Relaxed structures from a DFT study of Ir on Si's site in SiC (P63mc)

They can include metastable forms and reference structures, such as a clean host or a free molecule. Learned potentials proposed many of the starting structures, and made any amorphous part.

A periodic cell (C48IrSi47, charge +2, atomic moments summing to 0.7 μB), relaxed in DD-RSH-CAM:
96
Lattice="0 0 10.0772 9.2335 5.3309 0 0 10.6619 0" pbc="T T T"
C 1.591 2.697 1.838
C 4.616 2.67 1.875
C 0.001 5.336 1.879
C 3.083 5.329 1.876
C 6.151 5.328 1.882
C 1.543 7.985 1.875
C 4.607 8.001 1.878
C 7.627 8.046 1.855
C 0.009 10.581 1.857
C 3.083 10.66 1.877
C 6.147 10.672 1.875
C 7.694 13.316 1.878
Si 4.612 4.44 2.519
Si 1.542 4.487 2.531
Si 0.003 7.112 2.517
Si 3.08 7.106 2.518
Si 6.114 7.09 2.525
Ir 9.23 7.108 2.497
Si 1.582 9.743 2.527
Si 4.621 9.774 2.516
Si 7.688 9.825 2.528
Si 3.118 12.419 2.53
Si 6.155 12.441 2.518
Si 7.659 15.078 2.526
C 1.541 4.446 4.411
C 4.615 4.442 4.407
C 0.001 7.108 4.407
C 3.078 7.106 4.405
C 6.146 7.106 4.409
C 1.543 9.768 4.411
C 4.617 9.774 4.406
C 7.691 9.779 4.412
C 3.083 12.438 4.41
C 6.154 12.44 4.405
C 7.688 15.097 4.41
C 9.231 7.106 4.473
Si 1.571 2.683 5.047
Si 4.622 2.667 5.038
Si 0 5.334 5.04
Si 3.082 5.334 5.038
Si 6.148 5.327 5.041
Si 1.538 7.987 5.038
Si 4.604 8.001 5.037
Si 7.651 8.014 5.049
Si 3.081 10.661 5.039
Si 6.147 10.666 5.038
Si 7.692 13.314 5.037
Si 9.227 15.945 5.049
C 1.543 2.667 6.924
C 0.001 5.336 6.92
C 3.08 5.334 6.92
C 6.154 5.329 6.921
C 1.543 7.995 6.921
C 4.617 7.996 6.92
C 7.695 7.997 6.924
C 0.002 10.662 6.924
C 3.083 10.66 6.919
C 6.156 10.666 6.921
C 4.621 13.327 6.92
C 7.695 13.327 6.92
Si 0.002 3.561 7.541
Si 3.089 3.56 7.545
Si 7.687 6.214 7.544
Si 0 8.874 7.546
Si 6.146 8.89 7.545
Si 1.546 11.548 7.54
Si 1.541 6.217 7.553
Si 4.616 6.22 7.554
Si 3.077 8.886 7.553
Si 7.694 11.548 7.553
Si 4.616 11.553 7.553
Si 6.156 14.214 7.554
C 3.091 3.561 9.438
C 1.54 6.217 9.445
C 4.619 6.222 9.447
C 7.691 6.217 9.438
C 0.002 8.873 9.443
C 3.078 8.886 9.445
C 6.147 8.893 9.443
C 9.232 8.891 9.436
C 1.544 11.546 9.435
C 7.695 11.549 9.445
C 4.615 11.552 9.444
C 6.159 14.216 9.447
Si 1.547 2.67 10.009
Si 7.69 7.998 10.017
Si 0 10.657 10.017
Si 0.001 5.336 10.067
Si 3.08 5.336 10.065
Si 6.152 5.328 10.067
Si 1.546 7.992 10.065
Si 4.612 7.996 10.066
Si 3.083 10.66 10.065
Si 6.155 10.67 10.065
Si 4.622 13.326 10.064
Si 7.692 13.323 10.067
